Relaxed structures from a DFT study of Al(N(CH3)2)2(iPr-amd) adsorbed on Al-terminated θ-CuAl2(001)

They can include metastable forms and reference structures, such as a clean host or a free molecule. Learned potentials proposed many of the starting structures, and made any amorphous part.

A slab (Al81C12Cu30H29N4), relaxed in rev-vdW-DF2 with the first 60 atoms held:
156
Lattice="13.5152 0 0 0 13.5152 0 0 0 27.5" pbc="T T F"
Al 2.275 0.068 6
Al 5.474 0.428 6
Al 13.447 2.275 6
Al 3.131 2.635 6
Al 7.681 2.771 6
Al 10.88 3.131 6
Al 5.338 4.978 6
Al 8.537 5.338 6
Al 13.087 5.474 6
Al 2.771 5.834 6
Al 10.744 7.681 6
Al 0.428 8.041 6
Al 4.978 8.177 6
Al 8.177 8.537 6
Al 2.635 10.384 6
Al 5.834 10.744 6
Al 10.384 10.88 6
Al 0.068 11.24 6
Al 8.041 13.087 6
Al 11.24 13.447 6
Cu 0 0 7.218
Cu 9.461 1.352 7.218
Cu 5.406 2.703 7.218
Cu 1.352 4.055 7.218
Cu 10.812 5.406 7.218
Cu 6.758 6.758 7.218
Cu 2.703 8.109 7.218
Cu 12.164 9.461 7.218
Cu 8.109 10.812 7.218
Cu 4.055 12.164 7.218
Al 3.987 0.924 8.435
Al 7.186 1.284 8.435
Al 11.736 1.419 8.435
Al 1.419 1.779 8.435
Al 9.393 3.627 8.435
Al 12.591 3.987 8.435
Al 3.627 4.122 8.435
Al 6.826 4.482 8.435
Al 1.284 6.33 8.435
Al 4.482 6.69 8.435
Al 9.033 6.826 8.435
Al 12.232 7.186 8.435
Al 6.69 9.033 8.435
Al 9.889 9.393 8.435
Al 0.924 9.529 8.435
Al 4.122 9.889 8.435
Al 12.096 11.736 8.435
Al 1.779 12.096 8.435
Al 6.33 12.232 8.435
Al 9.529 12.591 8.435
Cu 0 0 9.653
Cu 9.461 1.352 9.653
Cu 5.406 2.703 9.653
Cu 1.352 4.055 9.653
Cu 10.812 5.406 9.653
Cu 6.758 6.758 9.653
Cu 2.703 8.109 9.653
Cu 12.164 9.461 9.653
Cu 8.109 10.812 9.653
Cu 4.055 12.164 9.653
Al 2.305 0.097 10.775
Al 13.461 2.273 10.836
Al 3.146 2.614 10.806
Al 7.677 2.757 10.814
Al 10.927 3.115 10.784
Al 5.302 4.982 10.799
Al 8.537 5.305 10.779
Al 13.105 5.489 10.809
Al 2.781 5.832 10.807
Al 10.734 7.689 10.813
Al 0.424 8.028 10.816
Al 4.983 8.222 10.788
Al 8.203 8.535 10.795
Al 2.627 10.401 10.807
Al 10.391 10.903 10.802
Al 0.088 11.234 10.802
Al 7.989 13.12 10.796
Al 11.239 13.433 10.803
Al 5.452 0.449 10.859
Al 5.837 10.776 10.856
Cu 0.014 0.007 12.11
Cu 9.451 1.352 12.121
Cu 1.356 4.035 12.125
Cu 10.836 5.425 12.108
Cu 6.752 6.771 12.101
Cu 2.693 8.115 12.116
Cu 12.162 9.463 12.127
Cu 8.096 10.84 12.127
Cu 4.088 12.196 12.145
Cu 5.417 2.666 12.202
Al 1.63 1.701 13.001
Al 9.406 3.67 13.018
Al 6.915 4.506 12.979
Al 6.622 9.05 13.025
Al 1.786 12.073 13.037
Al 9.611 12.572 13.03
Al 11.757 1.448 13.079
Al 12.579 3.935 13.08
Al 3.635 4.186 13.06
Al 1.265 6.321 13.092
Al 4.47 6.674 13.079
Al 9.038 6.85 13.081
Al 12.301 7.174 13.08
Al 9.858 9.34 13.055
Al 0.94 9.593 13.082
Al 4.144 9.882 13.079
Al 12.098 11.749 13.096
Al 6.446 12.508 13.063
Al 4.125 0.841 13.4
Al 7.343 1.598 13.407
H 6.967 10.846 15.163
N 4.339 0.664 15.444
N 7.451 1.726 15.439
H 9.062 0.326 15.522
H 3.94 12.082 15.482
H 9.555 2.033 15.634
H 6.212 3.454 15.588
H 4.268 2.782 15.729
H 2.502 13.121 15.696
Al 6.199 0.306 15.837
H 2.693 1.964 15.793
C 8.784 1.306 15.943
H 7.941 3.754 15.86
C 3.572 13.008 15.947
C 7.123 3.038 16.043
C 3.757 1.873 16.077
H 8.808 9.534 16.055
H 9.205 11.266 16.073
H 6.336 8.795 16.247
C 7.081 10.826 16.265
H 5.08 10.009 16.545
C 8.555 10.499 16.523
N 6.711 12.183 16.674
C 6.124 9.741 16.769
H 8.78 1.232 17.044
H 3.664 12.929 17.047
H 6.97 2.942 17.128
H 3.828 1.809 17.17
H 8.802 10.426 17.593
H 6.212 9.552 17.848
C 6.621 12.651 17.93
N 6.231 0.411 17.955
H 5.295 2.97 18.524
H 7.358 10.879 18.927
H 7.859 2.526 18.956
C 6.207 1.117 19.246
H 4.134 1.795 19.197
C 6.9 11.839 19.167
C 5.144 2.212 19.305
H 8.375 0.931 19.54
C 7.584 1.691 19.617
H 5.957 11.646 19.702
H 7.563 12.38 19.854
H 5.936 0.389 20.032
H 5.195 2.72 20.28
H 7.573 2.071 20.65

A slab (Al81C12Cu30H29N4), relaxed in rev-vdW-DF2 with the first 60 atoms held:
156
Lattice="13.5152 0 0 0 13.5152 0 0 0 27.5" pbc="T T F"
Al 2.275 0.068 6
Al 5.474 0.428 6
Al 13.447 2.275 6
Al 3.131 2.635 6
Al 7.681 2.771 6
Al 10.88 3.131 6
Al 5.338 4.978 6
Al 8.537 5.338 6
Al 13.087 5.474 6
Al 2.771 5.834 6
Al 10.744 7.681 6
Al 0.428 8.041 6
Al 4.978 8.177 6
Al 8.177 8.537 6
Al 2.635 10.384 6
Al 5.834 10.744 6
Al 10.384 10.88 6
Al 0.068 11.24 6
Al 8.041 13.087 6
Al 11.24 13.447 6
Cu 0 0 7.218
Cu 9.461 1.352 7.218
Cu 5.406 2.703 7.218
Cu 1.352 4.055 7.218
Cu 10.812 5.406 7.218
Cu 6.758 6.758 7.218
Cu 2.703 8.109 7.218
Cu 12.164 9.461 7.218
Cu 8.109 10.812 7.218
Cu 4.055 12.164 7.218
Al 3.987 0.924 8.435
Al 7.186 1.284 8.435
Al 11.736 1.419 8.435
Al 1.419 1.779 8.435
Al 9.393 3.627 8.435
Al 12.591 3.987 8.435
Al 3.627 4.122 8.435
Al 6.826 4.482 8.435
Al 1.284 6.33 8.435
Al 4.482 6.69 8.435
Al 9.033 6.826 8.435
Al 12.232 7.186 8.435
Al 6.69 9.033 8.435
Al 9.889 9.393 8.435
Al 0.924 9.529 8.435
Al 4.122 9.889 8.435
Al 12.096 11.736 8.435
Al 1.779 12.096 8.435
Al 6.33 12.232 8.435
Al 9.529 12.591 8.435
Cu 0 0 9.653
Cu 9.461 1.352 9.653
Cu 5.406 2.703 9.653
Cu 1.352 4.055 9.653
Cu 10.812 5.406 9.653
Cu 6.758 6.758 9.653
Cu 2.703 8.109 9.653
Cu 12.164 9.461 9.653
Cu 8.109 10.812 9.653
Cu 4.055 12.164 9.653
Al 2.306 0.1 10.776
Al 13.463 2.274 10.837
Al 3.146 2.617 10.806
Al 7.677 2.759 10.813
Al 10.928 3.115 10.784
Al 5.302 4.979 10.802
Al 8.536 5.306 10.78
Al 13.105 5.489 10.809
Al 2.782 5.829 10.808
Al 10.732 7.689 10.814
Al 0.425 8.029 10.816
Al 4.984 8.22 10.793
Al 8.201 8.535 10.797
Al 2.628 10.399 10.806
Al 10.393 10.903 10.802
Al 0.089 11.234 10.801
Al 7.988 13.12 10.797
Al 11.241 13.434 10.802
Al 5.453 0.448 10.864
Al 5.838 10.774 10.853
Cu 0.017 0.01 12.109
Cu 9.455 1.354 12.118
Cu 1.355 4.036 12.125
Cu 10.837 5.426 12.108
Cu 6.749 6.772 12.105
Cu 2.696 8.113 12.117
Cu 12.163 9.464 12.127
Cu 8.102 10.839 12.124
Cu 4.087 12.192 12.136
Cu 5.417 2.661 12.204
Al 1.631 1.706 13.008
Al 9.407 3.672 13.019
Al 6.914 4.507 12.985
Al 6.627 9.056 13.037
Al 1.786 12.07 13.031
Al 9.618 12.574 13.023
Al 11.758 1.447 13.081
Al 12.578 3.935 13.08
Al 3.63 4.168 13.075
Al 1.265 6.321 13.093
Al 4.465 6.658 13.076
Al 9.035 6.848 13.085
Al 12.301 7.175 13.08
Al 9.86 9.337 13.054
Al 0.941 9.591 13.084
Al 4.148 9.882 13.08
Al 12.104 11.751 13.096
Al 6.448 12.494 13.063
Al 4.117 0.83 13.402
Al 7.35 1.606 13.401
H 7.34 10.835 15.169
N 4.356 0.576 15.424
N 7.452 1.719 15.422
H 4.04 11.98 15.394
H 9.128 0.397 15.495
H 6.128 3.378 15.616
H 9.533 2.121 15.678
H 2.563 12.951 15.662
Al 6.244 0.234 15.775
H 4.216 2.676 15.802
C 8.791 1.345 15.942
H 2.677 1.796 15.891
H 7.845 3.764 15.857
C 3.642 12.876 15.894
C 7.068 3.004 16.047
C 3.754 1.735 16.13
H 9.307 9.779 16.135
H 9.489 11.546 16.131
H 6.937 8.741 16.251
C 7.427 10.848 16.273
H 5.543 9.791 16.574
C 8.924 10.714 16.576
N 6.875 12.152 16.643
C 6.615 9.652 16.781
H 8.764 1.233 17.04
H 3.752 12.761 16.988
H 6.947 2.891 17.136
H 3.864 1.633 17.22
H 9.144 10.685 17.654
N 6.2 0.362 17.825
H 6.749 9.471 17.857
C 6.671 12.632 17.884
H 5.434 2.123 18.514
C 5.853 1.21 18.968
H 7.751 11.153 19.02
H 7.833 2.116 19.13
C 6.901 11.832 19.137
H 3.888 0.306 19.259
H 6.011 11.217 19.341
C 7.07 1.674 19.785
C 4.745 0.635 19.863
H 7.077 12.473 20.003
H 7.542 0.856 20.346
H 6.761 2.439 20.513
H 5.088 13.295 20.461
H 4.391 1.407 20.563

A slab (Al81C12Cu30H29N4), relaxed in rev-vdW-DF2 with the first 60 atoms held:
156
Lattice="13.5152 0 0 0 13.5152 0 0 0 27.5" pbc="T T F"
Al 2.275 0.068 6
Al 5.474 0.428 6
Al 13.447 2.275 6
Al 3.131 2.635 6
Al 7.681 2.771 6
Al 10.88 3.131 6
Al 5.338 4.978 6
Al 8.537 5.338 6
Al 13.087 5.474 6
Al 2.771 5.834 6
Al 10.744 7.681 6
Al 0.428 8.041 6
Al 4.978 8.177 6
Al 8.177 8.537 6
Al 2.635 10.384 6
Al 5.834 10.744 6
Al 10.384 10.88 6
Al 0.068 11.24 6
Al 8.041 13.087 6
Al 11.24 13.447 6
Cu 0 0 7.218
Cu 9.461 1.352 7.218
Cu 5.406 2.703 7.218
Cu 1.352 4.055 7.218
Cu 10.812 5.406 7.218
Cu 6.758 6.758 7.218
Cu 2.703 8.109 7.218
Cu 12.164 9.461 7.218
Cu 8.109 10.812 7.218
Cu 4.055 12.164 7.218
Al 3.987 0.924 8.435
Al 7.186 1.284 8.435
Al 11.736 1.419 8.435
Al 1.419 1.779 8.435
Al 9.393 3.627 8.435
Al 12.591 3.987 8.435
Al 3.627 4.122 8.435
Al 6.826 4.482 8.435
Al 1.284 6.33 8.435
Al 4.482 6.69 8.435
Al 9.033 6.826 8.435
Al 12.232 7.186 8.435
Al 6.69 9.033 8.435
Al 9.889 9.393 8.435
Al 0.924 9.529 8.435
Al 4.122 9.889 8.435
Al 12.096 11.736 8.435
Al 1.779 12.096 8.435
Al 6.33 12.232 8.435
Al 9.529 12.591 8.435
Cu 0 0 9.653
Cu 9.461 1.352 9.653
Cu 5.406 2.703 9.653
Cu 1.352 4.055 9.653
Cu 10.812 5.406 9.653
Cu 6.758 6.758 9.653
Cu 2.703 8.109 9.653
Cu 12.164 9.461 9.653
Cu 8.109 10.812 9.653
Cu 4.055 12.164 9.653
Al 2.282 0.078 10.803
Al 5.497 0.417 10.807
Al 13.431 2.305 10.798
Al 3.113 2.606 10.798
Al 7.691 2.79 10.802
Al 10.915 3.137 10.775
Al 5.31 4.993 10.781
Al 8.548 5.32 10.804
Al 2.751 5.838 10.818
Al 0.418 7.974 10.81
Al 4.995 8.214 10.785
Al 8.229 8.526 10.787
Al 2.627 10.395 10.806
Al 5.837 10.736 10.811
Al 10.403 10.906 10.792
Al 0.09 11.238 10.792
Al 8.032 13.093 10.812
Al 11.241 13.448 10.83
Al 13.089 5.45 10.87
Al 10.782 7.664 10.856
Cu 13.499 0.013 12.117
Cu 9.47 1.348 12.115
Cu 5.421 2.691 12.113
Cu 6.786 6.758 12.099
Cu 2.699 8.101 12.127
Cu 12.188 9.425 12.125
Cu 8.116 10.815 12.114
Cu 4.063 12.165 12.12
Cu 1.326 4.091 12.2
Cu 10.856 5.408 12.151
Al 11.788 1.633 12.984
Al 1.472 1.754 13.042
Al 9.359 3.638 13.034
Al 3.682 4.168 12.989
Al 4.525 6.658 13.007
Al 9.886 9.356 13.044
Al 0.967 9.639 13.001
Al 3.954 0.932 13.082
Al 7.194 1.245 13.083
Al 6.872 4.473 13.075
Al 9.056 6.874 13.057
Al 12.487 7.119 13.126
Al 6.676 9.034 13.076
Al 4.191 9.879 13.066
Al 12.059 11.732 13.06
Al 1.781 12.12 13.106
Al 6.351 12.277 13.082
Al 9.582 12.575 13.086
Al 12.622 4.142 13.386
Al 1.614 6.271 13.423
H 12.49 9.281 15.225
N 12.641 4.351 15.436
H 10.707 5.25 15.525
N 1.806 6.337 15.466
H 1.464 8.448 15.491
H 3.177 7.969 15.584
H 12.76 2.238 15.653
H 0.818 3.069 15.655
H 10.712 3.468 15.669
H 3.804 5.649 15.712
H 10.357 7.734 15.675
H 2.57 4.373 15.823
C 2.157 7.709 15.918
C 13.29 3.143 16
C 11.247 4.393 15.954
Al 13.478 6.015 15.956
C 2.791 5.42 16.081
C 12.389 9.6 16.275
H 11.737 10.488 16.287
H 13.382 9.896 16.645
C 10.369 8.122 16.706
H 9.712 9.006 16.731
H 2.114 7.774 17.021
H 13.268 3.167 17.095
H 11.242 4.47 17.057
N 12.646 7.294 17.123
C 11.792 8.487 17.128
H 2.773 5.536 17.173
H 9.944 7.351 17.368
H 1.644 3.19 18.026
N 0.219 5.581 18.045
H 11.744 8.867 18.161
C 13.02 6.682 18.264
H 2.723 4.383 18.783
C 1.793 3.816 18.915
H 12.624 3.14 18.991
C 0.601 4.734 19.192
C 12.653 7.24 19.614
C 12.922 3.915 19.711
H 11.56 7.287 19.726
H 13.035 8.267 19.713
H 1.935 3.147 19.776
H 12.046 4.552 19.897
H 0.928 5.395 20.016
H 13.055 6.644 20.436
H 13.187 3.412 20.654

A slab (Al81C12Cu30H29N4), relaxed in rev-vdW-DF2 with the first 60 atoms held:
156
Lattice="13.5152 0 0 0 13.5152 0 0 0 27.5" pbc="T T F"
Al 2.275 0.068 6
Al 5.474 0.428 6
Al 13.447 2.275 6
Al 3.131 2.635 6
Al 7.681 2.771 6
Al 10.88 3.131 6
Al 5.338 4.978 6
Al 8.537 5.338 6
Al 13.087 5.474 6
Al 2.771 5.834 6
Al 10.744 7.681 6
Al 0.428 8.041 6
Al 4.978 8.177 6
Al 8.177 8.537 6
Al 2.635 10.384 6
Al 5.834 10.744 6
Al 10.384 10.88 6
Al 0.068 11.24 6
Al 8.041 13.087 6
Al 11.24 13.447 6
Cu 0 0 7.218
Cu 9.461 1.352 7.218
Cu 5.406 2.703 7.218
Cu 1.352 4.055 7.218
Cu 10.812 5.406 7.218
Cu 6.758 6.758 7.218
Cu 2.703 8.109 7.218
Cu 12.164 9.461 7.218
Cu 8.109 10.812 7.218
Cu 4.055 12.164 7.218
Al 3.987 0.924 8.435
Al 7.186 1.284 8.435
Al 11.736 1.419 8.435
Al 1.419 1.779 8.435
Al 9.393 3.627 8.435
Al 12.591 3.987 8.435
Al 3.627 4.122 8.435
Al 6.826 4.482 8.435
Al 1.284 6.33 8.435
Al 4.482 6.69 8.435
Al 9.033 6.826 8.435
Al 12.232 7.186 8.435
Al 6.69 9.033 8.435
Al 9.889 9.393 8.435
Al 0.924 9.529 8.435
Al 4.122 9.889 8.435
Al 12.096 11.736 8.435
Al 1.779 12.096 8.435
Al 6.33 12.232 8.435
Al 9.529 12.591 8.435
Cu 0 0 9.653
Cu 9.461 1.352 9.653
Cu 5.406 2.703 9.653
Cu 1.352 4.055 9.653
Cu 10.812 5.406 9.653
Cu 6.758 6.758 9.653
Cu 2.703 8.109 9.653
Cu 12.164 9.461 9.653
Cu 8.109 10.812 9.653
Cu 4.055 12.164 9.653
Al 2.308 0.084 10.779
Al 5.435 0.416 10.824
Al 13.434 2.282 10.83
Al 3.136 2.608 10.768
Al 7.675 2.768 10.825
Al 10.895 3.121 10.806
Al 5.316 4.964 10.813
Al 8.532 5.298 10.802
Al 13.091 5.478 10.815
Al 2.787 5.821 10.807
Al 10.743 7.675 10.816
Al 0.42 8.011 10.803
Al 4.996 8.212 10.785
Al 8.226 8.517 10.774
Al 2.634 10.404 10.826
Al 5.847 10.777 10.846
Al 10.402 10.894 10.805
Al 0.094 11.239 10.788
Al 7.979 13.088 10.773
Al 11.245 13.431 10.794
Cu 0.01 0.034 12.112
Cu 9.441 1.339 12.116
Cu 5.383 2.654 12.147
Cu 1.343 4.033 12.12
Cu 10.811 5.401 12.123
Cu 6.756 6.714 12.104
Cu 2.698 8.104 12.123
Cu 12.165 9.454 12.114
Cu 8.121 10.815 12.134
Cu 4.105 12.165 12.223
Al 7.113 1.048 12.945
Al 1.679 1.706 12.963
Al 6.694 8.981 12.997
Al 0.932 9.607 13.023
Al 4.225 9.818 13.025
Al 9.649 12.561 12.995
Al 11.721 1.446 13.089
Al 9.362 3.622 13.091
Al 12.568 3.929 13.086
Al 3.62 4.129 13.073
Al 6.87 4.437 13.073
Al 1.256 6.316 13.09
Al 4.464 6.625 13.065
Al 9.035 6.853 13.074
Al 12.288 7.165 13.083
Al 9.89 9.333 13.073
Al 12.136 11.739 13.1
Al 1.762 12.105 13.053
Al 4.179 0.829 13.441
Al 6.367 12.027 13.402
H 2.619 10.555 15.277
N 6.554 11.862 15.514
H 7.716 0.146 15.57
N 4.341 0.789 15.569
H 6.231 1.795 15.614
H 4.819 2.866 15.559
H 7.647 10.039 15.635
H 8.665 12.157 15.585
H 5.877 9.85 15.733
H 2.284 0.256 15.821
H 2.611 2.002 15.877
C 5.206 1.926 15.99
C 6.72 10.48 16.042
C 7.743 12.635 15.964
H 2.222 8.335 16.102
C 2.997 1.013 16.176
Al 4.951 12.613 16.194
H 3.942 8.717 16.301
H 0.463 10.218 16.28
C 2.608 10.441 16.378
H 0.986 11.887 16.565
C 2.931 8.97 16.656
C 1.197 10.837 16.819
N 3.65 11.373 16.833
H 5.222 2.027 17.086
H 6.792 10.485 17.145
H 7.802 12.662 17.066
H 3.057 0.974 17.281
H 2.86 8.703 17.721
H 1.027 10.698 17.897
C 4.011 11.623 18.098
N 4.993 12.543 18.148
H 6.903 0.936 18.527
H 2.684 10.23 19.077
H 7.599 12.005 19.082
H 5.362 1.546 19.188
C 6.174 0.824 19.345
C 3.407 11.007 19.326
C 5.64 12.912 19.409
H 6.409 10.89 19.786
C 6.759 11.932 19.789
H 2.897 11.786 19.914
H 4.188 10.573 19.965
H 4.879 12.882 20.21
H 6.682 1.081 20.286
H 7.143 12.162 20.794
